Relaxed surfaces of TeCsRb (F-43m)

Miller indices refer to the conventional cell with roughly a = 8.6 Å. A slab's termination, or an adsorbate's site, needn't be the most stable one. Unless it was free, the lattice is the bulk crystal's, which may come from another functional.

A (111) slab (3 Cs, 3 Rb and 3 Te atoms), relaxed in r2SCAN+rVV10 with the first 3 atoms held:
9
Lattice="6.1431 0 0 -3.0715 5.3201 0 0 0 28.9195" pbc="T T F"
Cs 0 0 13.206
Te 0 3.547 14.46
Rb 3.072 1.773 15.714
Cs 3.072 1.773 8.085
Te 0 0 9.421
Rb 0 3.547 10.714
Cs 0 3.547 18.21
Te 3.072 1.773 19.497
Rb 0 0 20.581

A (110) slab (5 Cs, 5 Rb and 5 Te atoms), relaxed in r2SCAN+rVV10:
15
Lattice="6.1431 0 0 0 8.6877 0 0 0 28.6662" pbc="T T F"
Cs 3.072 2.183 7.968
Te 0 0.028 8.345
Rb 3.072 6.803 8.458
Te 3.072 4.265 11.176
Rb 0 2.123 11.294
Cs 0 6.425 11.305
Cs 3.072 2.108 14.333
Rb 3.072 6.436 14.333
Te 0 8.613 14.333
Rb 0 2.123 17.372
Cs 0 6.425 17.362
Te 3.072 4.265 17.49
Rb 3.072 6.803 20.208
Te 0 0.028 20.321
Cs 3.072 2.183 20.698

A (331) slab (8 Cs, 8 Rb and 8 Te atoms), relaxed in r2SCAN+rVV10 with the first 10 atoms held:
24
Lattice="6.1431 0 0 3.0715 13.3886 0 0 0 31.3281" pbc="T T F"
Te 6.143 9.865 12.674
Rb 3.072 7.751 13.173
Cs 3.072 3.523 14.169
Te 6.143 1.409 14.668
Rb 6.143 12.684 15.166
Cs 6.143 8.456 16.162
Te 3.072 6.342 16.661
Rb 6.143 4.228 17.159
Cs 0 0 18.155
Te 6.143 11.275 18.654
Cs 3.072 2.37 8.017
Te 6.143 0.268 8.871
Rb 6.143 11.843 9.432
Cs 6.143 7.084 10.035
Te 3.072 5.04 10.694
Rb 6.143 2.948 11.279
Cs 3.072 11.989 12.24
Rb 3.072 9.152 19.114
Cs 3.072 4.902 20.079
Te 6.143 2.785 20.655
Rb 3.072 0.883 20.919
Cs 6.143 9.831 22.271
Te 3.072 7.71 22.465
Rb 6.143 5.685 22.955

A (211) slab (18 Cs, 18 Rb and 18 Te atoms), relaxed in r2SCAN+rVV10 with the first 24 atoms held:
54
Lattice="12.2862 0 0 0 15.0475 0 0 0 32.3402" pbc="T T F"
Te 3.072 0 13.51
Te 9.215 0 13.51
Rb 3.072 3.762 13.51
Rb 9.215 3.762 13.51
Cs 3.072 11.286 13.51
Cs 9.215 11.286 13.51
Cs 0 6.27 15.283
Cs 6.143 6.27 15.283
Te 0 10.032 15.283
Te 6.143 10.032 15.283
Rb 0 13.793 15.283
Rb 6.143 13.793 15.283
Cs 3.072 1.254 17.057
Cs 9.215 1.254 17.057
Te 3.072 5.016 17.057
Te 9.215 5.016 17.057
Rb 3.072 8.778 17.057
Rb 9.215 8.778 17.057
Te 0 0 18.83
Te 6.143 0 18.83
Rb 0 3.762 18.83
Rb 6.143 3.762 18.83
Cs 0 11.286 18.83
Cs 6.143 11.286 18.83
Cs 0 11.003 7.91
Rb 0.003 3.097 8.354
Te 0.002 14.76 8.447
Cs 3.2 6.308 9.82
Cs 9.087 6.307 9.82
Te 2.936 9.929 10.06
Te 9.35 9.929 10.059
Rb 2.835 13.466 10.06
Rb 9.456 13.467 10.061
Te 0 4.95 11.497
Rb 6.143 8.962 11.559
Cs 6.143 1.315 11.705
Te 6.143 5.003 11.75
Rb 0 8.72 11.784
Cs 0 1.2 11.873
Rb 3.073 13.557 20.196
Cs 9.214 6.372 20.495
Rb 9.213 13.922 20.499
Te 3.071 9.98 20.595
Cs 3.071 6.059 20.762
Te 9.215 10.177 20.858
Te 6.291 5.029 22.24
Te 12.137 5.03 22.24
Rb 0.075 8.58 22.154
Rb 6.068 8.58 22.152
Cs 0.149 1.381 22.493
Cs 5.996 1.38 22.494
Te 9.216 0.255 23.788
Rb 9.214 3.851 23.995
Cs 9.217 11.82 24.277

A (211) slab (9 Cs, 9 Rb and 9 Te atoms), relaxed in r2SCAN+rVV10 with the first 9 atoms held:
27
Lattice="6.1431 0 0 0 15.0475 0 0 0 30.5669" pbc="T T F"
Te 3.072 0 13.51
Rb 3.072 3.762 13.51
Cs 3.072 11.286 13.51
Cs 0 6.27 15.283
Te 0 10.032 15.283
Rb 0 13.793 15.283
Cs 3.072 1.254 17.057
Te 3.072 5.016 17.057
Rb 3.072 8.778 17.057
Cs 0 11.265 7.994
Rb 0 3.147 8.35
Te 0 14.873 8.457
Cs 3.072 6.409 9.847
Rb 3.072 13.804 9.892
Te 3.072 10.021 9.956
Te 0 5.044 11.537
Rb 0 8.894 11.721
Cs 0 1.2 11.863
Rb 0 3.836 18.783
Cs 0 11.204 18.84
Te 0 0.014 19.028
Rb 3.072 13.559 20.314
Te 3.072 10.033 20.617
Cs 3.072 6.217 20.661
Te 0 5.049 22.151
Rb 0 8.617 22.257
Cs 0 1.636 22.542

A (111) slab (4 Cs, 4 Rb and 4 Te atoms), relaxed in r2SCAN+rVV10 with the first 4 atoms held:
12
Lattice="6.1431 0 0 -3.0715 5.3201 0 0 0 33.9354" pbc="T T F"
Te 0 3.547 14.46
Rb 3.072 1.773 15.714
Cs 0 3.547 18.222
Te 3.072 1.773 19.476
Cs 3.072 1.773 8.085
Te 0 0 9.421
Rb 0 3.547 10.714
Cs 0 0 13.206
Rb 0 0 20.73
Cs 3.072 1.773 23.226
Te 0 0 24.513
Rb 0 3.547 25.597
